Relaxed surfaces of RuHf16Zn15O48 (P1)

Miller indices refer to the conventional cell with roughly a = 9.4 Å, b = 9.4 Å, c = 11.4 Å, alpha = 85.3°, beta = 69.9°, gamma = 96.2°. A slab's termination, or an adsorbate's site, needn't be the most stable one. Unless it was free, the lattice is the bulk crystal's, which may come from another functional.

A (110) slab (32 Hf, 96 O, 2 Ru and 30 Zn atoms), relaxed in r2SCAN with the first 60 atoms held:
160
Lattice="11.3456 0 0 2.472 13.8062 0 0 0 26.5219" pbc="T T F"
O 5.612 5.518 11.013
O 11.252 5.523 11.01
O 2.738 6.118 11.195
O 8.401 6.136 11.24
Zn 6.914 9.963 11.236
O 4.874 2.535 11.32
Zn 12.7 9.988 11.313
O 10.554 2.542 11.39
Hf 9.624 4.348 11.371
Hf 3.946 4.392 11.394
O 2.061 3.412 11.549
O 7.71 3.393 11.585
Zn 3.773 12.53 11.895
O 12.085 13.302 11.857
O 6.463 13.307 11.979
Hf 6.723 6.897 12.147
Hf 12.4 6.915 12.08
Hf 10.153 12.412 12.22
O 6.867 0.51 12.285
O 1.102 0.596 12.281
O 11.184 10.542 12.52
O 5.623 10.61 12.55
O 2.673 11.156 12.644
Zn 4.305 1.271 12.702
O 4.838 7.641 12.749
O 8.496 11.264 12.727
Zn 10.184 1.169 12.817
O 10.56 7.609 12.851
Hf 9.54 9.331 12.902
Hf 3.921 9.504 12.902
O 2.032 8.478 13.035
O 7.666 8.482 13.085
O 3.925 4.581 13.437
Zn 1.64 3.73 13.453
Zn 7.339 3.816 13.48
O 9.557 4.566 13.463
Hf 6.734 12.032 13.628
Ru 12.335 12.026 13.567
O 1.064 5.624 13.72
O 6.713 5.673 13.79
O 8.772 1.921 14.04
O 3.053 1.962 14.005
O 5.932 2.561 14.15
O 11.609 2.525 14.211
Zn 4.526 6.321 14.193
Zn 10.093 6.3 14.223
O 4.885 12.746 14.304
O 10.485 12.811 14.316
Hf 1.417 0.726 14.409
Hf 7.057 0.847 14.427
O 13.345 13.657 14.445
O 7.684 13.636 14.544
Zn 12.642 8.999 14.725
O 9.6 9.625 14.937
O 3.94 9.678 14.929
Zn 7.252 8.868 14.984
Hf 4.271 3.315 15.111
Hf 9.957 3.299 15.106
O 6.778 10.759 15.247
O 12.316 10.789 15.283
O 2.907 11.642 7.548
O 8.568 11.554 7.579
Zn 12.346 11.217 7.719
Zn 6.646 11.274 7.716
O 10.649 6.602 7.811
O 11.352 12.888 7.937
O 5.751 12.945 7.951
Hf 3.46 5.636 8.089
O 2.36 8.936 8.106
O 5.407 9.76 8.074
O 11.003 9.796 8.119
O 7.044 6.132 8.35
O 1.674 6.153 8.343
O 8.328 8.641 8.271
Zn 3.86 13.181 8.335
Zn 9.457 13.151 8.38
Hf 12.008 8.096 8.506
Ru 8.973 6.482 8.625
Hf 6.449 8.067 8.607
O 4.523 7.062 8.711
O 6.253 2.935 9.046
O 11.757 3.061 8.985
Zn 11.512 4.961 9.022
Hf 3.568 10.368 8.974
Zn 9.914 2.468 9.149
Hf 9.245 10.374 9.054
O 3.697 4.154 9.214
Zn 4.42 2.22 9.28
O 9.271 4.419 9.274
O 0.076 0.351 9.428
O 5.68 0.312 9.497
Zn 6.839 4.656 9.617
O 8.598 1.186 9.715
O 2.872 1.151 9.765
O 7.345 11.214 9.842
O 13.024 11.246 9.835
Hf 12.188 13.142 9.767
Hf 6.362 13.067 9.932
O 4.493 12 10.116
O 10.185 12.007 10.187
O 6.351 8.228 10.533
O 11.947 8.224 10.481
Hf 6.876 1.797 10.619
Hf 1.144 1.923 10.574
Zn 4.074 7.439 10.701
Zn 9.789 7.452 10.708
O 3.521 9.289 10.781
O 9.153 9.307 10.87
O 3.144 7.035 15.465
O 8.724 7.052 15.527
O 11.579 7.602 15.562
O 2.349 4.061 15.668
O 8.152 4.091 15.722
Hf 1.545 5.913 15.704
O 5.959 7.609 15.673
Zn 4.309 11.457 15.711
Zn 10.111 11.419 15.772
Hf 7.101 5.74 15.868
O 5.207 4.882 16.006
Zn 9.907 0.077 16.069
O 10.881 4.903 16.086
O 7.371 0.889 16.369
O 1.596 1.134 16.431
Zn 4.818 0.035 16.534
O 4.481 1.964 16.621
O 10.065 1.925 16.661
Hf 4.377 8.429 16.662
Hf 10.029 8.434 16.661
O 3.121 12.083 17.108
O 8.79 12.055 17.1
Hf 7.046 10.913 17.195
Hf 12.772 10.89 17.18
O 5.907 12.61 17.253
O 11.582 12.6 17.265
Zn 1.896 3.069 17.355
O 2.49 9.164 17.492
O 8.152 9.16 17.474
O 5.392 9.876 17.545
O 11.057 9.864 17.532
O 1.211 6.097 17.801
O 7.013 5.863 17.945
Hf 10.757 5.177 18.046
Hf 9.907 13.741 18.029
Hf 4.207 13.756 17.985
Zn 4.761 5.169 18.073
O 4.234 7.048 18.164
O 9.847 7.013 18.183
Zn 7.889 7.448 18.223
O 3.362 3.822 18.32
Zn 2.378 7.427 18.319
O 11.731 3.443 18.473
O 5.645 0.469 18.588
Hf 10.234 1.999 18.623
Hf 4.497 2.189 18.628
O 11.423 0.476 18.924
O 9.334 3.989 18.928
Zn 7.515 4.087 18.854
O 2.902 1.073 19.086
O 8.526 1.13 19.142
O 5.808 3.637 19.18

A (101) slab (32 Hf, 96 O, 2 Ru and 30 Zn atoms), relaxed in r2SCAN with the first 79 atoms held:
160
Lattice="9.4037 0 0 1.9328 11.8675 0 0 0 31.5463" pbc="T T F"
O 7.283 11.031 11.737
Hf 5.908 9.578 11.825
O 4.226 8.156 11.886
O 3.494 1.365 12.023
Zn 8.911 2.089 11.981
O 2.076 10.487 12.294
Hf 5.54 1.165 12.385
Zn 1.135 5.387 12.412
O 1.328 3.462 12.453
O 7.573 0.733 12.582
O 5.726 3.174 12.813
O 8.735 6.065 12.752
Hf 7.277 4.604 12.982
O 6.971 8.267 13.001
O 3.48 5.502 13.295
Hf 3.147 9.09 13.397
O 4.859 10.401 13.418
Hf 9.015 8.023 13.485
Zn 2.708 0.52 13.681
O 1.656 7.69 13.73
O 0.784 1.075 13.814
O 9.123 10.067 13.839
Hf 10.595 11.589 14.02
O 8.419 3.277 14.053
Zn 4.399 3.913 14.061
O 5.012 0.582 14.306
Hf 1.075 3.041 14.526
O 6.295 5.478 14.552
O 3.072 2.633 14.739
Zn 6.153 7.495 14.668
Zn 7.554 10.712 14.836
O 1.178 5.061 14.921
O 4.188 7.879 14.852
Hf 2.762 6.383 15.073
O 2.379 10.232 15.059
O 8.457 7.452 15.369
Ru 4.463 9.913 15.475
O 7.799 0.529 15.624
Zn 7.6 2.485 15.684
O 6.5 9.393 15.714
O 5.693 3.004 15.833
O 2.748 0.109 15.85
Hf 4.282 1.499 16.113
O 3.955 5.169 16.161
Zn 9.299 5.879 16.22
O 0.537 2.449 16.42
Hf 6.032 4.955 16.572
O 1.821 7.315 16.651
Zn 1.738 9.325 16.737
O 8.013 4.479 16.788
Zn 1.3 0.717 16.941
O 6.176 6.958 17.003
O 9.21 9.85 16.961
Hf 7.732 8.465 17.121
O 5.429 0.215 17.197
O 3.836 9.37 17.415
Hf 9.402 11.827 17.628
O 3.337 2.387 17.713
Zn 3.106 4.326 17.716
Zn 4.67 7.73 17.912
O 2.016 11.42 17.868
O 7.662 1.994 18.041
O 1.235 4.892 17.966
Hf 9.241 3.396 18.186
O 8.88 7.065 18.195
O 5.474 4.349 18.47
Hf 1.522 6.885 18.692
O 6.723 9.28 18.695
O 3.54 6.395 18.832
Zn 6.552 11.244 18.778
O 4.672 11.789 19.036
O 1.681 8.868 19.103
Hf 3.283 10.293 19.198
O 0.96 2.148 19.325
Zn 6.343 2.76 19.274
O 8.857 11.307 19.544
Hf 3.005 1.881 19.726
O 8.244 4.27 19.761
Zn 8.063 6.23 19.777
O 4.041 4.93 7.205
O 6.579 7.4 7.364
Hf 5.453 5.897 8.026
O 5.278 9.856 7.984
O 1.566 6.475 8.12
Zn 2.435 4.827 8.152
Zn 10.567 10.131 8.205
O 9.184 8.897 8.316
Hf 7.125 9.075 8.253
O 7.511 11.343 8.277
O 2.44 11.511 8.344
O 8.217 2.156 8.503
Zn 0.779 1.58 8.561
Zn 5.462 11.626 8.719
O 6.575 4.459 8.834
Hf 6.872 0.751 9.088
O 2.788 1.455 9.069
O 1.136 3.63 9.139
Zn 4.157 8.785 9.129
Hf 8.537 4.138 9.366
O 4.467 6.851 9.441
Hf 10.303 7.452 9.581
O 2.284 9.104 9.598
O 8.697 6.103 9.734
O 6.717 8.614 10.139
O 9.86 11.315 10.083
O 5.855 1.77 10.384
Hf 2.653 11.092 10.413
Zn 5.669 3.751 10.49
O 4.575 10.564 10.519
O 3.755 4.154 10.592
O 0.761 1.237 10.781
Hf 2.478 2.546 10.767
O 1.999 6.397 11.012
Zn 7.519 7.002 11.039
O 8.052 3.649 11.19
Hf 3.977 6.156 11.368
O 9.269 8.364 11.428
Zn 9.073 10.268 11.511
O 6.071 5.636 11.559
O 4.99 1.447 19.932
O 6.225 6.79 20.114
Zn 9.615 9.645 20.103
O 3.105 3.913 20.207
Hf 4.828 5.335 20.171
Zn 9.151 1.092 20.3
O 4.387 9.084 20.354
O 1.092 6.239 20.672
Hf 6.332 8.767 20.666
O 2.093 11.133 20.757
O 8.516 8.398 21.049
O 5.869 3.914 21.089
O 6.641 10.791 21.054
O 7.652 1.791 21.197
Hf 6.123 0.433 21.424
O 2.242 1.2 21.556
Hf 2.113 4.809 21.794
O 3.84 5.91 21.862
Hf 7.712 3.841 21.964
O 9.885 3.466 22.225
O 8.126 5.828 22.268
Zn 5.344 11.566 22.344
Hf 9.736 7.321 22.496
O 9.162 10.99 22.593
O 6.238 8.627 22.722
O 1.592 8.873 22.677
Hf 1.902 10.832 22.72
O 4.841 0.999 22.837
Zn 4.266 8.71 23.045
Hf 1.497 2.069 23.113
Zn 7.998 9.55 23.082
O 3.912 10.55 23.069
Zn 4.947 2.966 23.185
O 3.036 3.396 23.237
O 1.695 6.052 23.364
Zn 6.951 6.825 23.534
O 6.717 3.443 23.552
O 0.252 0.704 23.724
Ru 3.675 6.477 23.776
O 8.549 7.937 23.965
O 5.318 6.437 24.453

A (010) slab (32 Hf, 96 O, 2 Ru and 30 Zn atoms), relaxed in r2SCAN with the first 82 atoms held:
160
Lattice="9.399 0 0 -3.8563 10.6702 0 0 0 33.3788" pbc="T T F"
Hf 7.943 2.098 12.095
Hf 5.876 7.441 12.211
Zn 1.821 2.695 12.886
O 6.67 3.647 12.882
Zn -0.096 7.933 12.913
O 4.763 9.031 12.917
O 1.87 0.263 12.99
O -0.059 5.74 12.996
O 4.103 1.968 13.104
O 2.213 7.327 13.125
O 6.86 0.731 13.232
Hf 4.646 3.954 13.224
O 4.991 6.036 13.329
Hf 2.745 9.305 13.286
O 2.609 4.44 13.367
O 0.691 9.743 13.372
O -0.048 2.587 13.48
O -2.012 7.922 13.522
Zn -1.549 4.856 13.785
Zn -3.309 9.951 14.065
Hf 3.437 0.443 14.411
Hf 1.465 5.757 14.423
Zn 6.746 1.022 15.189
O 2.211 2.005 15.183
Zn 4.786 6.459 15.225
O 0.284 7.366 15.223
O 4.785 3.995 15.307
O 2.927 9.38 15.325
O 9.049 0.361 15.433
O 7.079 5.69 15.392
Hf 0.218 2.364 15.552
Hf -1.705 7.663 15.598
O -1.444 9.756 15.603
O 7.548 2.745 15.697
O 0.535 4.432 15.651
O 5.63 8.167 15.718
O 4.852 0.977 15.797
O 2.916 6.353 15.827
Zn 1.651 8.254 16.343
Zn 3.493 2.915 16.381
Hf 6.391 4.088 16.606
Hf 4.514 9.538 16.772
O 7.15 0.429 17.536
Zn -1.645 10.288 17.476
O 0.386 2.364 17.617
Zn 0.354 4.76 17.63
O 5.255 5.744 17.58
O -1.569 7.592 17.678
O 0.721 9.414 17.682
O 2.664 4.079 17.752
Hf 5.145 0.715 17.887
O 5.428 2.806 17.885
Hf 3.207 6.032 17.896
O 3.49 8.153 17.9
O 3.09 1.268 17.977
O -1.612 4.657 18.042
O 1.171 6.556 18.031
O -3.442 9.973 18.129
Zn 8.304 1.618 18.589
Hf 6.739 6.333 18.909
Hf 0.083 7.987 19.039
Hf 1.928 2.587 19.106
O 0.698 4.151 19.721
Zn 3.311 8.537 19.825
O -1.178 9.493 19.809
O 5.291 0.73 19.931
Zn 5.343 3.12 19.865
O 3.323 6.151 19.97
O 7.445 2.477 20.066
O 5.696 7.718 20.056
O 0.955 1.176 20.229
Ru -1.336 4.491 20.166
O -0.945 6.599 20.194
Hf -3.198 9.774 20.207
O 3.405 3.044 20.431
O 5.976 4.96 20.387
O 4.152 10.214 20.364
O 1.458 8.408 20.457
Zn 1.78 5.262 20.829
Zn 0.11 10.424 21.004
Hf 6.881 0.946 21.368
Hf 4.815 6.289 21.483
O 7.838 1.757 7.974
O 6.064 7.19 8.283
Zn 3.416 0.388 8.404
O 1.09 3.775 8.435
O 5.399 0.023 8.458
Zn 1.34 5.827 8.549
O -0.604 8.932 8.517
O 3.935 2.336 8.637
O 3.529 5.301 8.612
O 2.126 7.625 8.584
Hf 8.979 0.428 8.758
O 1.524 0.469 8.807
Hf 5.939 2.024 8.8
Zn -0.843 3.818 8.798
O 6.566 3.92 8.784
Hf 4.165 7.145 8.776
O 4.321 9.336 8.778
O -0.605 5.903 8.889
Hf -1.738 7.551 9.357
Hf 2.694 3.655 9.605
Hf 1.155 9.047 9.608
Zn 6.054 4.583 10.467
O 1.631 5.264 10.635
O -0.115 10.566 10.647
O 6.316 1.805 10.715
O 8.965 0.664 10.791
O 4.309 7.241 10.774
O -2.765 8.906 10.777
Zn 4.322 9.405 10.802
O -0.863 3.667 10.896
Ru -0.312 5.637 10.948
O 0.004 7.687 10.895
Hf 1.843 0.233 10.963
O 2.027 2.261 11.003
O 7.026 6.19 11.055
O 4.275 4.287 11.193
O 2.427 9.521 11.209
Zn 2.944 6.082 11.739
Zn 5.045 0.788 11.798
Zn 0.912 1.355 22.169
O 5.646 2.494 22.186
Zn -0.935 6.656 22.161
O -2.893 9.927 22.211
O -1.047 4.518 22.276
O 3.13 0.805 22.427
Hf 3.588 2.757 22.448
O 1.138 6.149 22.415
O 3.716 7.722 22.418
Hf 1.724 8.176 22.524
O 1.991 10.239 22.519
O 4.05 4.82 22.636
O 8.359 1.343 22.726
O 1.587 3.158 22.741
O 6.474 6.54 22.704
O -0.346 8.492 22.704
Zn 6.684 3.913 22.881
Hf -1.525 9.79 23.746
Hf 0.343 4.359 23.844
Zn 3.49 5.302 24.445
O 3.834 2.881 24.634
Hf 6.651 6.586 24.65
O 1.921 8.222 24.594
Zn 4.002 8.244 24.6
O 1.193 0.725 24.707
Hf 8.607 1.105 24.654
O -0.782 6.033 24.725
Zn 1.88 10.343 24.679
O 6.302 4.451 24.784
O -2.42 8.47 24.922
O -0.494 3.048 25.007
O 3.901 10.019 25.031
O -0.026 10.474 25.018
O 1.758 5.135 25.085
O 4.687 6.598 25.185
Zn 0.848 6.852 25.186
O 6.531 1.516 25.257
Zn 2.836 1.382 25.491
Hf 5.464 2.99 25.672

A (011) slab (32 Hf, 96 O, 2 Ru and 30 Zn atoms), relaxed in r2SCAN with the first 77 atoms held:
160
Lattice="9.399 0 0 4.4812 13.288 0 0 0 30.5595" pbc="T T F"
O 7.261 3.584 11.893
O 1.902 2.923 12.027
O 2.735 5.972 12.131
O 7.786 6.416 12.164
Hf 7.309 11.328 12.186
Zn 10.548 12.356 12.167
O 8.425 9.61 12.388
O 3.079 8.69 12.592
Hf 10.489 9.165 12.653
Zn 4.445 10.108 12.775
O 12.915 11.873 12.924
O 8.752 12.586 12.854
O 9.148 1.577 13.149
O 4.812 2.105 13.051
Hf 4.26 6.98 13.141
Zn 7.581 8.042 13.227
O 5.404 5.299 13.304
Zn 10.645 5.89 13.314
O 9.464 4.393 13.51
Hf 7.44 4.852 13.541
O 5.711 8.386 13.731
O 9.874 7.608 13.883
Hf 1.339 2.735 14.027
O 6.285 11.122 13.96
Zn 4.616 3.715 14.177
O 10.625 10.566 14.193
O 2.466 1.03 14.287
O 6.535 0.126 14.392
Hf 4.515 0.605 14.482
Zn 7.823 1.627 14.599
O 2.747 4.051 14.678
O 6.898 3.346 14.84
O 3.33 6.888 14.946
Hf 12.277 11.798 14.891
O 7.579 6.334 15.004
Zn 6.105 12.74 15.071
O 3.966 10.07 15.168
O 8.05 9.173 15.412
Hf 6.002 9.6 15.437
O 13.652 13.089 15.614
O 9.655 2.549 15.796
O 8.491 12.315 15.808
O 4.665 2.045 15.949
Hf 9.186 7.308 15.871
Hf 9.533 10.522 15.953
Zn 3.149 8.504 16.134
O 10.342 5.711 16.156
O 5.006 4.823 16.304
Hf 3.013 5.337 16.319
Zn 6.288 6.311 16.527
O 10.581 8.717 16.501
O 5.459 8.101 16.697
O 11.249 11.61 16.687
Hf 6.231 3.165 16.841
O 6.118 11.132 16.84
Zn 9.54 4.123 16.994
O 7.342 1.458 17.053
O 2.015 0.631 17.224
Hf 9.396 1.085 17.297
Zn 3.342 2.091 17.404
O 7.647 4.515 17.462
O 2.445 3.819 17.631
O 8.223 7.282 17.68
O 3.18 6.779 17.797
Hf 7.61 12.287 17.828
O 8.771 10.571 17.969
Zn 11.037 13.129 17.987
O 3.493 9.527 18.057
Ru 10.858 10.08 18.139
Zn 4.575 11.096 18.076
O 4.639 0.259 18.431
O 5.207 3.025 18.642
O 13.345 12.844 18.562
O 9.578 2.562 18.705
Hf 4.722 7.977 18.709
O 5.884 6.244 18.82
Zn 8.138 8.888 18.88
O 5.48 4.045 7.19
O 8.451 0.837 7.46
O 4.721 1.07 7.525
Zn 4.067 2.869 7.555
O 9.027 3.568 7.903
Zn 6.656 0.75 7.972
O 2.225 3.097 8.116
Hf 9.948 1.633 8.327
Hf 7.045 3.977 8.275
O 1.977 0.148 8.439
O 9.491 6.458 8.427
O 6.147 10.141 8.489
Hf 10.494 4.827 8.595
O 9.937 9.79 8.633
Zn 8.12 9.916 9.034
Zn 5.515 11.84 9.013
O 10.429 12.492 8.964
Hf 8.482 13.216 9.021
O 6.566 2.429 9.331
Hf 11.386 10.727 9.43
O 2.77 5.707 9.533
O 3.407 9.119 9.507
O 7.112 5.411 9.596
O 7.367 8.215 9.814
Hf 5.421 8.929 9.914
O 13.221 12.057 9.924
O 9.439 1.645 10.229
Hf 8.663 6.815 10.232
O 7.914 11.597 10.173
Zn 2.666 7.522 10.397
O 4.152 1.242 10.469
O 9.955 4.736 10.512
O 4.571 4.022 10.948
Ru 2.771 4.377 10.882
Zn 5.87 5.563 11.028
O 4.924 7.236 11.107
O 10.229 7.794 11.076
Hf 5.865 2.237 11.231
O 10.834 10.689 11.31
O 5.722 10.17 11.367
Hf 8.988 0.021 11.515
O 6.963 0.619 11.537
Zn 9.152 3.16 11.476
Zn 2.79 1.171 11.824
O 6.061 12.992 11.787
Zn 10.871 6.983 18.658
O 9.906 5.355 18.992
Hf 7.876 5.782 19.192
O 6.233 9.23 19.348
Zn 4.874 4.734 19.454
O 10.34 8.599 19.535
O 11.072 11.621 19.649
Hf 1.686 3.724 19.657
O 6.737 12.045 19.66
O 2.92 2.115 19.926
Hf 4.975 1.613 20.288
O 3.147 5.055 20.348
O 7.043 1.047 20.36
Hf 12.768 12.636 20.439
O 8.244 7.304 20.459
Zn 9.38 11.736 20.549
Zn 8.662 2.199 20.578
O 6.839 4.705 20.6
O 4.042 7.716 20.558
Zn 2.202 0.483 20.754
Hf 6.46 10.395 20.893
O 4.378 10.952 20.871
O 0.318 0.527 21.148
O 8.502 10.09 21.122
O 9.821 3.558 21.232
O 4.145 0.043 21.25
Hf 9.712 8.245 21.475
O 5.197 2.799 21.843
Hf 3.054 6.5 21.783
Zn 3.916 9.322 21.89
O 10.396 6.319 22
O 11.635 8.505 22.251
Hf 6.017 4.491 22.373
Zn 9.16 4.921 22.429
O 5.812 9.403 22.487
O 4.525 5.777 22.83
Zn 7.403 8.394 23.19
O 7.639 4.507 23.384

A (111) slab (32 Hf, 96 O, 2 Ru and 30 Zn atoms), relaxed in r2SCAN with the first 61 atoms held:
160
Lattice="12.0239 0 0 -5.8443 12.7502 0 0 0 27.7489" pbc="T T F"
O 5.737 7.256 11.622
O 1.941 1.674 11.713
Zn 8.387 4.921 11.666
Hf -4.984 10.936 11.789
O 6.418 4.494 11.882
Zn 3.494 0.447 11.979
O 7.391 1.567 12.032
O -3.001 11.327 11.995
O -2.159 8.675 12.054
Hf 2.168 6.533 12.183
Zn 4.769 8.803 12.341
Zn -0.237 4.375 12.359
O 2.275 11.194 12.403
O -1.708 5.576 12.482
Hf 9.368 2.074 12.561
O -0.621 2.473 12.684
O 3.88 5.479 12.723
O 2.893 8.393 12.691
Hf -1.337 10.366 12.95
O -5.673 12.504 12.991
Zn 1.167 12.663 13.009
O 4.588 2.313 13.105
Zn -3.643 8.177 13.14
O 6.881 9.461 13.248
Hf 5.86 5.946 13.296
O -0.702 12.313 13.366
O 7.86 6.364 13.505
Hf 1.118 1.678 13.611
O 0.363 9.404 13.566
O 8.715 3.652 13.687
Zn 3.675 3.895 13.895
O 1.085 6.23 13.878
O 9.368 0.666 14.1
Hf 2.339 9.895 14.054
O 1.776 3.469 14.183
O 2.699 0.567 14.297
O 4.396 10.348 14.313
Hf -2.426 5.462 14.439
O 5.172 7.53 14.437
Zn 0.127 7.765 14.641
O -2.424 10.158 14.659
Hf 5.145 12.255 14.663
Hf 4.685 1.054 14.817
O 5.709 4.55 14.788
O -1.784 7.344 14.895
O 6.696 1.482 14.97
Zn 7.297 3.388 15.04
O -0.821 4.422 15.126
Hf 6.071 9.225 15.203
O 1.657 11.504 15.178
O -0.031 1.304 15.306
Hf 1.16 4.955 15.548
Zn -3.384 11.726 15.495
O 2.263 8.49 15.559
O 6.714 11.15 15.646
O 3.2 5.329 15.771
Zn 3.744 7.213 15.772
O 7.726 8.317 15.871
Hf 8.256 0.558 15.968
O 4.015 2.622 15.965
O 8.401 5.137 16.139
O 5.443 3.519 7.149
O -5.093 11.491 7.473
Zn 4.426 2.123 7.904
O 5.691 0.652 8.026
O 8.841 4.763 8.098
O 7.831 7.577 8.126
Hf 6.768 4.319 8.235
O 1.545 7.829 8.22
Zn 5.58 10.447 8.161
O 9.255 1.978 8.326
Zn 7.581 1.188 8.611
O 2.623 1.629 8.554
Hf -3.91 12.458 8.613
Hf -2.593 6.67 8.677
O 5.186 8.517 8.676
O 2.202 4.72 8.843
O 3.816 10.689 8.772
Zn 0.969 6.195 9.032
O -2.283 11.404 8.972
Hf 10.177 3.419 9.147
Hf 3.119 8.563 9.067
O 5.823 5.749 9.161
O -0.906 5.506 9.413
O -1.414 8.297 9.36
O -0.009 2.633 9.636
O 6.803 2.902 9.566
Hf -0.381 12.156 9.566
Zn 3.987 5.317 9.68
Hf 6.603 7.663 9.738
O 1.611 12.321 9.746
Hf 2.016 3.178 10.043
Zn -2.56 9.749 10.076
O -5.021 12.323 10.228
Zn 0.387 8.978 10.311
O 4.06 3.421 10.371
O 3.184 6.96 10.352
O 7.543 9.433 10.428
O 2.174 9.642 10.367
O 8.488 6.511 10.479
Hf 3.265 11.428 10.587
Zn -0.329 1.051 10.726
O 4.933 0.789 10.799
O 9.417 3.422 10.964
Ru -1.487 6.967 10.954
O -0.565 10.57 10.994
O 9.918 0.552 11.222
O 0.483 7.241 11.205
Hf 5.751 2.689 11.295
O 5.015 10.494 11.423
O 1.439 4.59 11.518
Zn 10.635 2.654 15.518
Zn -0.034 10.899 15.71
Zn 7.215 6.51 15.81
Hf -2.33 8.806 16.264
O -1.307 12.262 16.353
O 9.003 2.436 16.459
Zn 2.272 1.909 16.591
O -0.32 9.207 16.562
O 4.133 12.282 16.599
Hf 4.817 4.389 16.759
O 0.691 6.455 16.837
O 5.696 6.287 16.882
O 1.139 3.4 17.01
O 4.841 8.809 16.992
Ru 6.112 12.708 17.171
O 6.491 3.456 17.433
O 7.303 0.224 17.65
O 2.138 0.282 17.611
Hf 1.382 8.367 17.57
O -3.049 10.271 17.686
O -2.434 7.423 17.8
Zn 4.036 10.586 17.77
Hf 8.491 3.976 17.991
O -1.463 4.46 18.249
Zn -0.793 6.326 18.153
O 2.107 10.214 18.19
Hf -1.993 12.088 18.229
Hf 4.937 7.271 18.377
Zn 7.15 10.093 18.367
O 5.716 11.236 18.531
Zn 6.509 1.886 18.623
Hf 0.036 3.238 18.625
O 4.262 5.193 18.574
O 2.927 7.424 18.589
O 11.255 1.395 18.731
O 5.199 0.557 19.058
Zn 2.433 5.515 19.105
O 0.15 7.814 19.054
Hf 1.123 11.74 19.128
O 8.315 2.444 19.229
O 6.577 8.214 19.154
O 7.996 5.412 19.281
O -0.744 10.769 19.331
Zn 9.529 0.918 19.444
Hf 8.367 7.303 19.355
O 1.177 4.328 19.736
Zn -1.135 8.986 19.847
O 2.526 12.392 20.223
O -2.546 8.104 20.67
